Relaxed structures from a DFT study of these cases:
- bis(tert-butylimido)bis(dimethylamido)molybdenum adsorbed on a full inhibitor layer of bis(dimethylamino)dimethylsilane (bound by SiMe2(NMe2)2 → SiC4H12N* + C2H6N*; 1.1 per nm²) on bare TiN(100)
- the reaction Mo(NtBu)2(NMe2)2 → Mo(NtBu)2(NMe2)* + NMe2* (Mo(NtBu)2(NMe2)2 = bis(tert-butylimido)bis(dimethylamido)molybdenum) at a full inhibitor layer of bis(dimethylamino)dimethylsilane (bound by SiMe2(NMe2)2 → SiC4H12N* + C2H6N*; 1.1 per nm²) on bare TiN(100)
- the reaction [C4H12NSi]* + Mo(NtBu)2(NMe2)2 → NMe2* + [C4H12NSi]Mo(NtBu)2(NMe2)* (Mo(NtBu)2(NMe2)2 = bis(tert-butylimido)bis(dimethylamido)molybdenum) at a full inhibitor layer of bis(dimethylamino)dimethylsilane (bound by SiMe2(NMe2)2 → SiC4H12N* + C2H6N*; 1.1 per nm²) on bare TiN(100)
- bis(tert-butylimido)bis(dimethylamido)molybdenum adsorbed on a full inhibitor layer of bis(dimethylamino)dimethylsilane (bound by SiMe2(NMe2)2 → SiC4H12N* + C2H6N*; 1.1 per nm²), less one molecule per cell, on bare TiN(100)
- the reaction Mo(NtBu)2(NMe2)2 → Mo(NtBu)2(NMe2)* + NMe2* (Mo(NtBu)2(NMe2)2 = bis(tert-butylimido)bis(dimethylamido)molybdenum) at a full inhibitor layer of bis(dimethylamino)dimethylsilane (bound by SiMe2(NMe2)2 → SiC4H12N* + C2H6N*; 1.1 per nm²), less one molecule per cell, on bare TiN(100)

They can include metastable forms and reference structures, such as a clean host or a free molecule. Learned potentials proposed many of the starting structures, and made any amorphous part.

A slab (C24H66MoN88Si2Ti80), relaxed in r2SCAN+rVV10 with the first 80 atoms held:
261
Lattice="13.3585 0 0 0 13.3585 0 0 0 30" pbc="T T F"
N 0 0 6
N 6.679 0 6
Ti 4.676 0.668 6
Ti 11.355 0.668 6
N 2.672 1.336 6
N 9.351 1.336 6
Ti 0.668 2.004 6
Ti 7.347 2.004 6
N 5.343 2.672 6
N 12.023 2.672 6
Ti 3.34 3.34 6
Ti 10.019 3.34 6
N 1.336 4.008 6
N 8.015 4.008 6
Ti 6.011 4.676 6
Ti 12.691 4.676 6
N 4.008 5.343 6
N 10.687 5.343 6
Ti 2.004 6.011 6
Ti 8.683 6.011 6
N 0 6.679 6
N 6.679 6.679 6
Ti 4.676 7.347 6
Ti 11.355 7.347 6
N 2.672 8.015 6
N 9.351 8.015 6
Ti 0.668 8.683 6
Ti 7.347 8.683 6
N 5.343 9.351 6
N 12.023 9.351 6
Ti 3.34 10.019 6
Ti 10.019 10.019 6
N 1.336 10.687 6
N 8.015 10.687 6
Ti 6.011 11.355 6
Ti 12.691 11.355 6
N 4.008 12.023 6
N 10.687 12.023 6
Ti 2.004 12.691 6
Ti 8.683 12.691 6
Ti 0 0 8.112
Ti 6.679 0 8.112
N 4.676 0.668 8.112
N 11.355 0.668 8.112
Ti 2.672 1.336 8.112
Ti 9.351 1.336 8.112
N 0.668 2.004 8.112
N 7.347 2.004 8.112
Ti 5.343 2.672 8.112
Ti 12.023 2.672 8.112
N 3.34 3.34 8.112
N 10.019 3.34 8.112
Ti 1.336 4.008 8.112
Ti 8.015 4.008 8.112
N 6.011 4.676 8.112
N 12.691 4.676 8.112
Ti 4.008 5.343 8.112
Ti 10.687 5.343 8.112
N 2.004 6.011 8.112
N 8.683 6.011 8.112
Ti 0 6.679 8.112
Ti 6.679 6.679 8.112
N 4.676 7.347 8.112
N 11.355 7.347 8.112
Ti 2.672 8.015 8.112
Ti 9.351 8.015 8.112
N 0.668 8.683 8.112
N 7.347 8.683 8.112
Ti 5.343 9.351 8.112
Ti 12.023 9.351 8.112
N 3.34 10.019 8.112
N 10.019 10.019 8.112
Ti 1.336 10.687 8.112
Ti 8.015 10.687 8.112
N 6.011 11.355 8.112
N 12.691 11.355 8.112
Ti 4.008 12.023 8.112
Ti 10.687 12.023 8.112
N 2.004 12.691 8.112
N 8.683 12.691 8.112
Ti 4.688 0.655 10.244
Ti 11.385 0.652 10.201
N 2.677 1.338 10.243
N 9.359 1.339 10.232
Ti 0.662 1.969 10.215
Ti 7.329 1.993 10.222
N 5.34 2.67 10.234
N 12.026 2.674 10.231
Ti 3.354 3.362 10.21
Ti 10.028 3.355 10.222
N 1.331 4.003 10.238
N 8.005 4.01 10.231
Ti 5.97 4.687 10.216
Ti 12.673 4.705 10.233
N 10.687 5.343 10.231
Ti 2.034 6.007 10.225
Ti 8.712 6.014 10.224
N 0.014 6.678 10.234
N 6.682 6.68 10.234
Ti 4.666 7.338 10.218
Ti 11.357 7.331 10.246
N 2.67 8.021 10.239
N 9.341 8.02 10.238
Ti 0.656 8.672 10.231
Ti 7.308 8.7 10.217
N 12.026 9.357 10.239
Ti 3.386 10.014 10.227
Ti 10.031 10.009 10.22
N 1.343 10.68 10.242
N 8.016 10.687 10.234
Ti 6.005 11.359 10.233
Ti 12.698 11.386 10.212
N 4.001 12.024 10.238
N 10.68 12.024 10.233
Ti 1.981 12.696 10.221
Ti 8.66 12.7 10.224
N 6.676 13.356 10.237
N 0.002 0 10.255
N 4.006 5.347 10.254
N 5.342 9.348 10.253
Ti 2.578 1.357 12.217
Ti 9.365 1.368 12.212
Ti 12.046 2.661 12.215
Ti 5.355 2.764 12.223
Ti 1.342 4.011 12.213
Ti 8.014 4.002 12.207
Ti 0.091 6.662 12.247
Ti 6.669 6.656 12.214
Ti 2.687 8.038 12.233
Ti 9.274 8.055 12.221
Ti 12.046 9.433 12.222
Ti 1.322 10.689 12.227
Ti 8.018 10.687 12.219
Ti 3.983 11.923 12.238
Ti 10.662 12.035 12.223
N 11.335 0.676 12.313
N 3.325 3.322 12.336
Ti 10.634 5.232 12.305
N 4.676 7.334 12.302
N 6.016 11.364 12.341
Ti 6.808 13.356 12.307
N 0.666 2.014 12.36
N 7.344 2.018 12.359
N 10.016 3.318 12.393
N 6.019 4.679 12.362
N 12.699 4.675 12.363
N 2.008 6.016 12.38
N 8.673 6.018 12.36
N 0.667 8.693 12.378
N 7.355 8.679 12.379
N 3.335 10.015 12.361
N 10.02 10.02 12.384
N 12.681 11.35 12.371
N 2.006 12.693 12.358
N 8.708 12.696 12.389
Ti 5.381 9.327 12.547
Ti 13.338 13.334 12.543
N 4.658 0.676 12.645
Ti 3.984 5.353 12.578
N 11.347 7.363 12.659
Si 4.876 0.464 14.359
Si 11.411 7.05 14.37
N 13.146 0.082 14.513
N 4.04 5.26 14.548
H 0.566 6.431 14.495
N 5.3 9.18 14.509
N 6.611 0.095 14.624
N 10.698 5.422 14.635
H 4.083 11.399 14.619
H 3.214 9.304 14.721
H 11.522 12.119 14.678
H 12.537 4.387 14.801
H 2.066 4.562 14.788
H 6.052 5.82 14.773
H 6.324 11.373 14.818
H 1.427 1.333 14.859
H 7.19 2.121 14.867
H 4.791 2.935 14.875
H 8.711 6.123 14.866
H 7.346 9.358 14.925
C 13.156 7.005 15.033
H 3.861 7.68 14.992
H 9.389 8.408 15.018
C 3.887 12.393 15.048
H 2.815 12.591 15
H 11.147 0.441 15.139
H 8.492 0.936 15.06
H 11.085 3.401 15.059
H 8.92 4.378 15.061
C 4.062 8.753 15.138
H 7.995 11.934 15.066
C 11.543 4.382 15.242
H 0.196 8.012 15.171
C 6.936 12.162 15.245
C 11.932 13.018 15.161
C 0.496 1.024 15.34
C 7.43 1.135 15.26
C 4.439 1.996 15.316
C 9.372 5.358 15.265
H 10.886 9.291 15.278
H 3.352 2.094 15.373
C 2.894 4.98 15.376
C 5.193 5.509 15.377
C 10.427 8.301 15.351
C 6.433 8.969 15.381
H 13.276 1.948 15.533
H 6.611 7.904 15.606
H 1.623 10.19 15.58
H 5.499 4.613 15.946
H 2.51 5.888 15.896
H 13.232 10.245 15.851
H 13.138 6.534 16.026
H 0.83 11.723 15.986
H 4.998 6.293 16.125
H 4.157 12.282 16.104
H 3.131 4.262 16.175
H 4.061 8.934 16.221
C 0.834 10.649 16.18
H 12.099 12.753 16.216
H 0.749 0.6 16.327
H 7.29 1.135 16.349
H 4.818 1.94 16.341
H 11.634 4.518 16.327
H 6.779 12.19 16.331
H 9.444 5.473 16.355
H 10.4 8.018 16.408
H 6.296 9.472 16.351
H 3.21 10.551 17.571
C 1.06 10.331 17.663
N 1.094 8.903 17.806
H 5.48 7.775 17.929
H 2.358 12.038 18.044
H 11.367 5.774 18.122
H 12.307 10.456 18.141
C 2.374 10.949 18.149
Mo 1.548 7.252 18.218
H 11.915 7.464 18.264
H 13.196 11.97 18.405
H 5.213 5.337 18.502
C 13.251 10.881 18.491
N 0.041 6.039 18.645
H 13.011 3.965 18.705
C 12.016 6.464 18.686
N 3.124 6.929 18.931
C 5.287 8.046 18.968
H 4.799 9.023 18.983
H 1.27 4.451 19.248
H 2.536 10.697 19.199
C 0.218 4.734 19.253
C 5.051 5.617 19.545
H 6.244 8.12 19.493
H 0.02 10.618 19.542
C 4.383 6.996 19.62
H 11.639 6.486 19.719
H 4.411 4.863 20.006
H 6.015 5.622 20.06
H 13.218 4.73 20.292
C 4.114 7.37 21.082
H 3.631 8.347 21.136
H 3.452 6.636 21.544
H 5.05 7.406 21.647

A slab (C24H66MoN88Si2Ti80, net moment 0.9 μB), relaxed in r2SCAN+rVV10 with the first 80 atoms held:
261
Lattice="13.3585 0 0 0 13.3585 0 0 0 30" pbc="T T F"
N 0 0 6
N 6.679 0 6
Ti 4.676 0.668 6
Ti 11.355 0.668 6
N 2.672 1.336 6
N 9.351 1.336 6
Ti 0.668 2.004 6
Ti 7.347 2.004 6
N 5.343 2.672 6
N 12.023 2.672 6
Ti 3.34 3.34 6
Ti 10.019 3.34 6
N 1.336 4.008 6
N 8.015 4.008 6
Ti 6.011 4.676 6
Ti 12.691 4.676 6
N 4.008 5.343 6
N 10.687 5.343 6
Ti 2.004 6.011 6
Ti 8.683 6.011 6
N 0 6.679 6
N 6.679 6.679 6
Ti 4.676 7.347 6
Ti 11.355 7.347 6
N 2.672 8.015 6
N 9.351 8.015 6
Ti 0.668 8.683 6
Ti 7.347 8.683 6
N 5.343 9.351 6
N 12.023 9.351 6
Ti 3.34 10.019 6
Ti 10.019 10.019 6
N 1.336 10.687 6
N 8.015 10.687 6
Ti 6.011 11.355 6
Ti 12.691 11.355 6
N 4.008 12.023 6
N 10.687 12.023 6
Ti 2.004 12.691 6
Ti 8.683 12.691 6
Ti 0 0 8.112
Ti 6.679 0 8.112
N 4.676 0.668 8.112
N 11.355 0.668 8.112
Ti 2.672 1.336 8.112
Ti 9.351 1.336 8.112
N 0.668 2.004 8.112
N 7.347 2.004 8.112
Ti 5.343 2.672 8.112
Ti 12.023 2.672 8.112
N 3.34 3.34 8.112
N 10.019 3.34 8.112
Ti 1.336 4.008 8.112
Ti 8.015 4.008 8.112
N 6.011 4.676 8.112
N 12.691 4.676 8.112
Ti 4.008 5.343 8.112
Ti 10.687 5.343 8.112
N 2.004 6.011 8.112
N 8.683 6.011 8.112
Ti 0 6.679 8.112
Ti 6.679 6.679 8.112
N 4.676 7.347 8.112
N 11.355 7.347 8.112
Ti 2.672 8.015 8.112
Ti 9.351 8.015 8.112
N 0.668 8.683 8.112
N 7.347 8.683 8.112
Ti 5.343 9.351 8.112
Ti 12.023 9.351 8.112
N 3.34 10.019 8.112
N 10.019 10.019 8.112
Ti 1.336 10.687 8.112
Ti 8.015 10.687 8.112
N 6.011 11.355 8.112
N 12.691 11.355 8.112
Ti 4.008 12.023 8.112
Ti 10.687 12.023 8.112
N 2.004 12.691 8.112
N 8.683 12.691 8.112
Ti 4.688 0.655 10.239
Ti 11.384 0.652 10.202
N 2.677 1.337 10.242
N 9.359 1.339 10.232
Ti 0.661 1.968 10.215
Ti 7.329 1.993 10.222
N 5.34 2.67 10.232
N 12.026 2.672 10.23
Ti 3.353 3.36 10.211
Ti 10.028 3.355 10.222
N 1.331 4.002 10.237
N 8.005 4.01 10.231
Ti 5.971 4.686 10.216
Ti 12.672 4.703 10.233
N 10.687 5.343 10.231
Ti 2.032 6.007 10.224
Ti 8.712 6.014 10.225
N 0.013 6.678 10.23
N 6.682 6.679 10.233
Ti 4.668 7.341 10.215
Ti 11.357 7.331 10.234
N 2.671 8.02 10.238
N 9.341 8.019 10.239
Ti 0.655 8.673 10.23
Ti 7.307 8.699 10.218
N 12.026 9.357 10.239
Ti 3.387 10.013 10.231
Ti 10.03 10.009 10.22
N 1.344 10.679 10.242
N 8.017 10.687 10.234
Ti 6.005 11.358 10.234
Ti 12.698 11.385 10.213
N 4.002 12.024 10.238
N 10.68 12.023 10.233
Ti 1.982 12.695 10.221
Ti 8.661 12.699 10.225
N 6.677 13.356 10.236
N 0.002 -0.001 10.256
N 4.006 5.347 10.254
N 5.343 9.348 10.257
Ti 2.577 1.357 12.216
Ti 9.365 1.368 12.212
Ti 12.046 2.66 12.215
Ti 5.355 2.766 12.22
Ti 1.34 4.008 12.21
Ti 8.014 4.003 12.207
Ti 0.092 6.659 12.24
Ti 6.669 6.652 12.214
Ti 2.686 8.038 12.228
Ti 9.274 8.054 12.22
Ti 12.046 9.433 12.222
Ti 1.323 10.688 12.227
Ti 8.018 10.688 12.219
Ti 3.984 11.92 12.237
Ti 10.663 12.034 12.224
N 11.337 0.675 12.316
N 3.326 3.323 12.342
Ti 10.633 5.231 12.304
N 4.676 7.336 12.303
N 6.016 11.364 12.341
Ti 6.808 13.357 12.305
N 0.665 2.013 12.363
N 7.344 2.018 12.358
N 10.016 3.319 12.395
N 6.019 4.678 12.362
N 12.698 4.676 12.364
N 2.005 6.016 12.381
N 8.674 6.017 12.364
N 0.666 8.691 12.382
N 7.356 8.677 12.377
N 3.337 10.012 12.374
N 10.02 10.019 12.388
N 12.682 11.349 12.374
N 2.009 12.691 12.359
N 8.708 12.696 12.391
Ti 3.978 5.359 12.549
Ti 13.34 13.331 12.537
N 4.657 0.677 12.646
Ti 5.386 9.32 12.557
N 11.35 7.366 12.679
Si 4.877 0.491 14.358
Si 11.431 7.042 14.379
N 13.157 0.069 14.522
N 4.059 5.317 14.537
H 0.584 6.399 14.483
N 5.377 9.202 14.535
N 6.609 0.116 14.629
N 10.706 5.419 14.645
H 4.037 11.449 14.628
H 5.957 6.201 14.723
H 3.284 9.132 14.689
H 11.546 12.093 14.69
H 12.537 4.37 14.796
H 2.113 4.588 14.844
H 6.309 11.397 14.819
H 1.411 1.358 14.866
H 7.204 2.137 14.86
H 4.804 2.974 14.854
H 8.723 6.132 14.88
H 7.444 9.333 14.857
H 11.079 3.388 15.027
C 13.184 6.973 15.034
H 2.803 12.663 15.025
H 11.149 0.416 15.127
H 8.496 0.943 15.059
H 8.924 4.389 15.086
H 9.444 8.405 15.117
H 7.981 11.946 15.076
C 3.871 12.442 15.07
C 11.54 4.362 15.232
H 0.229 7.978 15.174
C 11.943 13.002 15.164
C 0.478 1.039 15.338
C 7.436 1.151 15.258
C 4.454 2.038 15.302
C 9.384 5.367 15.282
C 5.253 5.588 15.298
C 4.176 8.913 15.284
H 10.953 9.285 15.306
C 6.924 12.183 15.25
H 3.368 2.137 15.365
C 2.96 5.009 15.4
C 10.494 8.296 15.403
C 6.534 9.036 15.381
H 13.239 1.957 15.506
H 5.795 4.672 15.6
H 4.112 7.864 15.604
H 6.672 7.993 15.715
H 1.773 10.359 15.672
H 0.008 10.227 15.802
H 2.574 5.921 15.933
H 13.153 6.49 16.018
H 4.147 12.32 16.124
H 3.226 4.295 16.194
H 5.028 6.139 16.224
H 4.11 9.521 16.201
C 0.9 10.679 16.245
H 0.807 11.761 16.153
H 12.1 12.754 16.226
H 0.724 0.641 16.339
H 7.297 1.157 16.348
H 4.841 1.988 16.325
H 11.625 4.473 16.321
H 6.458 9.641 16.3
H 6.762 12.213 16.337
H 9.462 5.489 16.371
H 10.517 8.017 16.462
N 1.224 8.826 17.735
C 1.047 10.252 17.711
H 3.163 10.697 17.807
H 5.74 8.013 17.938
Mo 1.843 7.208 18.02
H 12.266 10.105 18.027
H 11.763 5.426 18.261
H 12.168 7.159 18.324
C 2.25 10.952 18.348
H 2.121 12.038 18.326
H 0.25 3.777 18.459
N 0.455 5.872 18.478
C 13.127 10.599 18.482
H 12.954 11.678 18.471
H 5.632 5.587 18.652
C 12.419 6.177 18.725
H 1.879 4.369 18.828
N 3.403 7.038 18.813
C 5.464 8.315 18.949
H 4.914 9.256 18.887
C 0.817 4.56 18.983
H 2.366 10.631 19.386
H 6.377 8.476 19.528
H 13.209 10.268 19.519
C 4.591 7.237 19.596
C 5.36 5.911 19.659
H 12.197 6.177 19.802
H 0.599 4.467 20.056
H 4.741 5.137 20.115
H 6.274 6.022 20.248
C 4.174 7.67 21.006
H 3.618 8.608 20.959
H 3.534 6.913 21.461
H 5.055 7.813 21.637

A slab (C24H66MoN88Si2Ti80), relaxed in r2SCAN+rVV10 with the first 80 atoms held:
261
Lattice="13.3585 0 0 0 13.3585 0 0 0 30" pbc="T T F"
N 0 0 6
N 6.679 0 6
Ti 4.676 0.668 6
Ti 11.355 0.668 6
N 2.672 1.336 6
N 9.351 1.336 6
Ti 0.668 2.004 6
Ti 7.347 2.004 6
N 5.343 2.672 6
N 12.023 2.672 6
Ti 3.34 3.34 6
Ti 10.019 3.34 6
N 1.336 4.008 6
N 8.015 4.008 6
Ti 6.011 4.676 6
Ti 12.691 4.676 6
N 4.008 5.343 6
N 10.687 5.343 6
Ti 2.004 6.011 6
Ti 8.683 6.011 6
N 0 6.679 6
N 6.679 6.679 6
Ti 4.676 7.347 6
Ti 11.355 7.347 6
N 2.672 8.015 6
N 9.351 8.015 6
Ti 0.668 8.683 6
Ti 7.347 8.683 6
N 5.343 9.351 6
N 12.023 9.351 6
Ti 3.34 10.019 6
Ti 10.019 10.019 6
N 1.336 10.687 6
N 8.015 10.687 6
Ti 6.011 11.355 6
Ti 12.691 11.355 6
N 4.008 12.023 6
N 10.687 12.023 6
Ti 2.004 12.691 6
Ti 8.683 12.691 6
Ti 0 0 8.112
Ti 6.679 0 8.112
N 4.676 0.668 8.112
N 11.355 0.668 8.112
Ti 2.672 1.336 8.112
Ti 9.351 1.336 8.112
N 0.668 2.004 8.112
N 7.347 2.004 8.112
Ti 5.343 2.672 8.112
Ti 12.023 2.672 8.112
N 3.34 3.34 8.112
N 10.019 3.34 8.112
Ti 1.336 4.008 8.112
Ti 8.015 4.008 8.112
N 6.011 4.676 8.112
N 12.691 4.676 8.112
Ti 4.008 5.343 8.112
Ti 10.687 5.343 8.112
N 2.004 6.011 8.112
N 8.683 6.011 8.112
Ti 0 6.679 8.112
Ti 6.679 6.679 8.112
N 4.676 7.347 8.112
N 11.355 7.347 8.112
Ti 2.672 8.015 8.112
Ti 9.351 8.015 8.112
N 0.668 8.683 8.112
N 7.347 8.683 8.112
Ti 5.343 9.351 8.112
Ti 12.023 9.351 8.112
N 3.34 10.019 8.112
N 10.019 10.019 8.112
Ti 1.336 10.687 8.112
Ti 8.015 10.687 8.112
N 6.011 11.355 8.112
N 12.691 11.355 8.112
Ti 4.008 12.023 8.112
Ti 10.687 12.023 8.112
N 2.004 12.691 8.112
N 8.683 12.691 8.112
Ti 11.36 7.349 10.118
Ti 4.677 0.657 10.169
Ti 11.385 0.663 10.206
N 2.68 1.33 10.236
N 9.358 1.342 10.239
Ti 0.669 1.97 10.219
Ti 7.345 2.029 10.213
N 5.34 2.663 10.248
N 12.019 2.679 10.238
Ti 3.343 3.319 10.224
Ti 9.992 3.361 10.224
N 1.333 4.002 10.236
Ti 6.04 4.659 10.22
Ti 12.683 4.699 10.24
N 4.01 5.345 10.241
N 10.692 5.354 10.247
Ti 1.989 6.022 10.218
Ti 8.697 5.998 10.228
N 6.683 6.675 10.237
N 13.349 6.683 10.234
Ti 4.685 7.374 10.201
N 2.668 8.02 10.233
N 9.353 8.01 10.249
Ti 0.638 8.67 10.241
Ti 7.33 8.69 10.226
N 12.023 9.354 10.233
Ti 3.378 10.017 10.224
Ti 10.04 10.003 10.227
N 1.341 10.683 10.243
N 8.02 10.686 10.24
Ti 5.993 11.328 10.221
Ti 12.691 11.377 10.221
N 4.001 12.027 10.247
N 10.68 12.027 10.238
Ti 1.989 12.71 10.233
Ti 8.669 12.7 10.225
N 6.672 0 10.254
N 8.017 4.012 10.257
N 5.35 9.347 10.259
N 0.001 13.356 10.259
Ti 2.586 1.373 12.246
Ti 9.349 1.363 12.223
Ti 5.374 2.733 12.243
Ti 12.052 2.67 12.22
Ti 1.34 4.016 12.213
Ti 3.979 5.342 12.217
Ti 6.678 6.653 12.22
Ti 2.679 8.035 12.222
Ti 9.307 8.039 12.246
Ti 12.034 9.43 12.249
Ti 1.327 10.684 12.215
Ti 8.023 10.684 12.222
Ti 10.659 12.035 12.226
Ti 6.755 13.338 12.246
N 11.336 0.683 12.336
N 7.34 1.987 12.334
Ti 10.676 5.291 12.262
Ti 0.085 6.648 12.263
N 4.671 7.317 12.328
Ti 3.992 11.923 12.258
N 2.008 12.684 12.347
N 0.668 2.014 12.353
N 3.342 3.338 12.378
N 10.036 3.35 12.364
N 5.992 4.673 12.355
N 12.694 4.677 12.402
N 2.01 6.017 12.379
N 8.691 6.03 12.359
N 0.662 8.686 12.394
N 7.372 8.665 12.374
N 3.336 10.012 12.357
N 10.018 10.02 12.389
N 12.679 11.348 12.371
N 6.022 11.358 12.361
N 8.681 12.704 12.393
Ti 8.019 4.017 12.506
Ti 5.378 9.315 12.522
Ti 13.339 13.336 12.538
N 4.688 0.659 12.82
N 11.322 7.327 13.002
N 13.283 0.098 14.522
Si 4.392 0.483 14.529
N 7.965 3.934 14.499
H 0.553 6.153 14.502
N 5.295 9.197 14.512
H 12.245 10.054 14.524
H 2.078 1.484 14.632
H 12.733 2.126 14.626
H 9.991 5.063 14.589
Si 11.771 7.586 14.627
H 3.239 8.801 14.638
H 9.52 2.551 14.739
H 8.907 7.14 14.714
H 4.406 11.255 14.652
H 6.724 12.383 14.695
H 2.759 11.939 14.759
H 6.702 5.56 14.911
H 7.299 9.685 14.889
H 0.58 11.504 14.916
C 3.808 12.111 14.999
C 3.045 1.643 15.138
H 7.897 1.904 15.091
H 3.3 2.703 15.068
C 0.127 6.969 15.103
H 0.837 7.798 15.081
C 11.635 9.379 15.139
H 10.615 9.765 15.104
C 12.717 1.209 15.233
C 8.538 2.794 15.168
H 11.678 4.886 15.247
C 4.169 8.621 15.195
H 5.971 3.995 15.269
C 6.929 4.552 15.28
H 4.271 7.528 15.342
C 10.663 5.235 15.444
C 6.433 9.24 15.388
C 0.174 12.377 15.437
N 5.815 0.758 15.506
H 11.67 1.032 15.545
C 6.731 12.99 15.609
C 9.283 7.194 15.745
H 6.736 8.231 15.73
N 10.677 6.677 15.816
H 7.761 13.327 15.78
H 12.613 12.046 15.956
H 13.289 1.438 16.149
H 0.107 6.562 16.12
H 9.246 8.222 16.102
H 3.891 12.078 16.093
H 2.843 1.398 16.186
H 8.701 2.988 16.244
H 4.021 9.07 16.193
H 12.026 9.486 16.152
H 0.896 12.66 16.224
H 7.225 4.643 16.34
H 10.24 4.645 16.262
H 6.228 9.828 16.301
H 8.633 6.579 16.365
H 6.458 12.311 16.433
H 0.621 3.919 16.482
H 5.075 2.328 16.695
C 5.714 1.45 16.777
H 6.704 1.791 17.101
H 11.816 2.97 17.432
C 1.003 4.034 17.499
H 1.692 4.881 17.515
H 5.313 0.802 17.577
H 1.558 3.128 17.755
H 0.377 9.611 17.769
Mo 11.279 6.688 17.931
N 12.524 5.464 18.117
H 0.7 7.902 18.121
H 11.452 10.486 18.145
H 7.231 6.029 18.231
N 12.051 8.474 18.32
C 12.234 3.073 18.435
C 0.107 8.764 18.419
C 13.21 4.253 18.489
H 12.742 2.14 18.69
H 10.18 9.363 18.662
C 11.241 9.593 18.754
N 9.808 6.498 18.87
H 8.666 4.081 19.025
H 7.413 7.621 18.984
H 11.413 3.232 19.136
C 7.416 6.547 19.174
H 0.383 9.043 19.446
C 8.759 6.111 19.775
H 11.451 9.854 19.801
C 0.401 4.42 19.909
H 6.599 6.309 19.86
C 8.774 4.595 19.983
H 1.077 5.275 19.957
H 0.948 3.524 20.211
H 9.717 4.287 20.436
H 7.955 4.287 20.638
H 12.941 4.587 20.611
H 8.985 7.912 20.962
C 8.994 6.83 21.109
H 9.962 6.546 21.523
H 8.212 6.568 21.825
